Relaxed structures: F-43m CdS(110) on Fm-3m NaI(100)

5 cells of CdS(110) on 6 of NaI(100), with [1-11] along [01-3]; the film is strained by +3.3% and −2.6% in the plane and −0.9% along its normal. The learned potential PET-MAD placed the film on the substrate, for up to three pairs of terminations. DFT then relaxed up to 6 Å on each side of the interface, with the rest of the substrate held and the rest of the film rigid, and the same atoms of each slab alone.

The interface (55 Cd, 36 I, 36 Na and 55 S atoms), relaxed in r2SCAN+rVV10:
182
Lattice="4.512 9.0239 0 -9.0239 9.0239 0 0 0 53.76" pbc="T T F"
I -4.506 4.511 7.01
I 0.006 4.511 7.01
I -9.018 9.023 7.01
I -4.506 9.023 7.01
I 0.006 9.023 7.01
I -4.506 13.535 7.01
Na -2.249 2.256 7.183
Na -6.761 6.768 7.183
Na -2.249 6.768 7.183
Na 2.263 6.768 7.183
Na -6.761 11.28 7.183
Na -2.249 11.28 7.183
Na -4.5 4.517 10.22
Na 0.012 4.517 10.22
Na -9.012 9.028 10.22
Na -4.5 9.028 10.22
Na 0.012 9.028 10.22
Na -4.5 13.54 10.22
I -2.253 2.257 10.286
I -6.765 6.769 10.286
I -2.253 6.769 10.286
I 2.259 6.769 10.286
I -6.765 11.281 10.286
I -2.253 11.281 10.286
I 0 0 13.443
Na -2.256 2.256 13.443
I -4.512 4.512 13.443
I 0 4.512 13.443
Na -6.768 6.768 13.443
Na -2.256 6.768 13.443
Na 2.256 6.768 13.443
I -4.512 9.024 13.443
I 0 9.024 13.443
Na -6.768 11.28 13.443
Na -2.256 11.28 13.443
I -4.512 13.536 13.443
Na 0 0 16.633
I -2.256 2.256 16.633
Na -4.512 4.512 16.633
Na 0 4.512 16.633
I -6.768 6.768 16.633
I -2.256 6.768 16.633
I 2.256 6.768 16.633
Na -4.512 9.024 16.633
Na 0 9.024 16.633
I -6.768 11.28 16.633
I -2.256 11.28 16.633
Na -4.512 13.536 16.633
Na -2.239 2.269 19.741
Na -6.747 6.782 19.694
I 4.497 9.024 19.73
Na -6.726 11.219 19.817
Na -2.323 11.278 19.77
I -0.032 13.49 19.755
I 0.074 4.49 19.883
Na -2.245 6.748 19.869
Na 2.192 6.799 19.941
I -4.471 9.028 19.851
I -0.061 9.075 19.931
I -4.573 13.505 19.886
I -2.388 15.758 22.67
I -2.109 2.274 22.78
Na -4.466 4.547 22.82
Na -4.532 17.967 22.779
I -2.204 6.577 23.021
Na -4.671 13.701 23.119
Na 0.09 4.373 23.332
I 2.077 6.914 23.254
Na 0.016 9.302 23.271
I -6.427 10.915 23.296
I -2.158 11.662 23.765
Na -4.571 8.371 24.033
S -4.987 13.83 25.943
S 0.21 3.167 26.001
S 1.085 10.209 26.004
S -5.825 6.577 26.051
S -2.414 8.49 26.113
Cd -2.533 13.404 26.134
Cd -6.35 11.766 26.167
Cd -1.038 1.119 26.542
Cd -0.047 8.152 26.711
Cd -3.486 6.378 26.758
Cd -6.627 7.894 28.018
S -5.599 10.228 28.044
Cd -5.629 15.091 27.977
Cd -3.1 9.814 28.128
Cd 0.502 11.481 28.091
S -4.616 17.432 28.08
Cd -0.252 4.274 28.179
S -1.937 12.046 28.183
S -2.754 4.663 28.327
S 0.887 6.526 28.27
S 0.365 2.909 30.225
S -5.999 6.614 30.158
S -2.383 8.396 30.157
Cd 3.742 9.663 30.201
S 1.254 10.179 30.174
Cd -6.157 11.502 30.179
Cd -2.601 13.359 30.239
S -5.091 13.812 30.151
Cd -3.521 6.129 30.278
Cd 0.11 7.93 30.269
Cd -0.321 4.274 32.242
S -2.814 4.746 32.242
S 0.796 6.551 32.242
Cd -6.638 7.883 32.242
Cd -3.028 9.688 32.242
S -5.521 10.161 32.242
Cd 0.582 11.493 32.242
S -1.911 11.966 32.242
Cd -5.735 15.103 32.242
S -4.618 17.38 32.242
S 0.345 2.942 34.297
Cd -3.479 6.079 34.297
S -5.972 6.551 34.297
Cd 0.13 7.883 34.297
S -2.362 8.356 34.297
Cd 3.74 9.688 34.297
S 1.247 10.161 34.297
Cd -6.186 11.493 34.297
Cd -2.577 13.298 34.297
S -5.069 13.77 34.297
Cd -0.321 4.274 36.352
S -2.814 4.746 36.352
S 0.796 6.551 36.352
Cd -6.638 7.883 36.352
Cd -3.028 9.688 36.352
S -5.521 10.161 36.352
Cd 0.582 11.493 36.352
S -1.911 11.966 36.352
Cd -5.735 15.103 36.352
S -4.618 17.38 36.352
S 0.345 2.942 38.407
Cd -3.479 6.079 38.407
S -5.972 6.551 38.407
Cd 0.13 7.883 38.407
S -2.362 8.356 38.407
Cd 3.74 9.688 38.407
S 1.247 10.161 38.407
Cd -6.186 11.493 38.407
Cd -2.577 13.298 38.407
S -5.069 13.77 38.407
Cd -0.321 4.274 40.462
S -2.814 4.746 40.462
S 0.796 6.551 40.462
Cd -6.638 7.883 40.462
Cd -3.028 9.688 40.462
S -5.521 10.161 40.462
Cd 0.582 11.493 40.462
S -1.911 11.966 40.462
Cd -5.735 15.103 40.462
S -4.618 17.38 40.462
Cd -3.502 6.122 42.45
Cd 0.108 7.927 42.45
Cd 3.717 9.732 42.45
Cd -6.209 11.536 42.45
Cd -2.599 13.341 42.45
S 0.324 2.982 42.549
S -5.993 6.592 42.549
S -2.383 8.397 42.549
S 1.226 10.201 42.549
S -5.09 13.811 42.549
S -2.823 4.766 44.499
S 0.786 6.571 44.499
S -5.53 10.181 44.499
S -1.921 11.985 44.499
S -4.628 17.4 44.499
Cd -0.336 4.303 44.68
Cd -6.652 7.912 44.68
Cd -3.043 9.717 44.68
Cd 0.567 11.522 44.68
Cd -5.75 15.132 44.68
Cd -0.972 1.059 46.074
Cd -3.679 6.474 46.074
Cd -0.069 8.279 46.074
Cd -6.386 11.888 46.074
Cd -2.776 13.693 46.074
S 0.291 3.048 46.75
S -6.026 6.658 46.75
S -2.416 8.463 46.75
S 1.193 10.268 46.75
S -5.124 13.877 46.75

The strained slab of F-43m CdS(110) alone (55 Cd and 55 S atoms), relaxed in r2SCAN+rVV10:
110
Lattice="4.512 9.0239 0 -9.0239 9.0239 0 0 0 34.56" pbc="T T F"
S 0.29 3.048 6.882
S -6.026 6.657 6.882
S -2.417 8.462 6.882
S 1.193 10.267 6.882
S -5.124 13.876 6.882
Cd -0.972 1.059 7.558
Cd -3.679 6.473 7.558
Cd -0.07 8.278 7.558
Cd -6.386 11.887 7.558
Cd -2.777 13.692 7.558
Cd -0.336 4.302 8.952
Cd -6.653 7.912 8.952
Cd -3.043 9.716 8.952
Cd 0.567 11.521 8.952
Cd -5.75 15.131 8.952
S -2.824 4.766 9.133
S 0.786 6.57 9.133
S -5.531 10.18 9.133
S -1.921 11.985 9.133
S -4.628 17.399 9.133
S 0.324 2.982 11.084
S -5.993 6.592 11.084
S -2.383 8.396 11.084
S 1.226 10.201 11.084
S -5.09 13.811 11.084
Cd -3.502 6.122 11.181
Cd 0.107 7.927 11.181
Cd 3.717 9.732 11.181
Cd -6.209 11.536 11.181
Cd -2.6 13.341 11.181
Cd -0.321 4.274 13.17
S -2.814 4.746 13.17
S 0.796 6.551 13.17
Cd -6.638 7.883 13.17
Cd -3.028 9.688 13.17
S -5.521 10.161 13.17
Cd 0.582 11.493 13.17
S -1.911 11.966 13.17
Cd -5.735 15.103 13.17
S -4.618 17.38 13.17
S 0.345 2.942 15.225
Cd -3.479 6.079 15.225
S -5.972 6.551 15.225
Cd 0.13 7.883 15.225
S -2.362 8.356 15.225
Cd 3.74 9.688 15.225
S 1.247 10.161 15.225
Cd -6.186 11.493 15.225
Cd -2.577 13.298 15.225
S -5.069 13.77 15.225
Cd -0.321 4.274 17.28
S -2.814 4.746 17.28
S 0.796 6.551 17.28
Cd -6.638 7.883 17.28
Cd -3.028 9.688 17.28
S -5.521 10.161 17.28
Cd 0.582 11.493 17.28
S -1.911 11.966 17.28
Cd -5.735 15.103 17.28
S -4.618 17.38 17.28
S 0.345 2.942 19.335
Cd -3.479 6.079 19.335
S -5.972 6.551 19.335
Cd 0.13 7.883 19.335
S -2.362 8.356 19.335
Cd 3.74 9.688 19.335
S 1.247 10.161 19.335
Cd -6.186 11.493 19.335
Cd -2.577 13.298 19.335
S -5.069 13.77 19.335
Cd -0.321 4.274 21.39
S -2.814 4.746 21.39
S 0.796 6.551 21.39
Cd -6.638 7.883 21.39
Cd -3.028 9.688 21.39
S -5.521 10.161 21.39
Cd 0.582 11.493 21.39
S -1.911 11.966 21.39
Cd -5.735 15.103 21.39
S -4.618 17.38 21.39
Cd -3.502 6.122 23.378
Cd 0.108 7.927 23.378
Cd 3.717 9.732 23.378
Cd -6.209 11.536 23.378
Cd -2.599 13.341 23.378
S 0.324 2.982 23.477
S -5.993 6.592 23.477
S -2.383 8.397 23.477
S 1.226 10.201 23.477
S -5.09 13.811 23.477
S -2.823 4.766 25.427
S 0.786 6.571 25.427
S -5.53 10.181 25.427
S -1.921 11.985 25.427
S -4.628 17.4 25.427
Cd -0.336 4.303 25.608
Cd -6.652 7.912 25.608
Cd -3.043 9.717 25.608
Cd 0.567 11.522 25.608
Cd -5.75 15.132 25.608
Cd -0.972 1.059 27.002
Cd -3.679 6.474 27.002
Cd -0.069 8.279 27.002
Cd -6.386 11.888 27.002
Cd -2.776 13.693 27.002
S 0.291 3.048 27.678
S -6.026 6.658 27.678
S -2.416 8.463 27.678
S 1.193 10.268 27.678
S -5.124 13.877 27.678
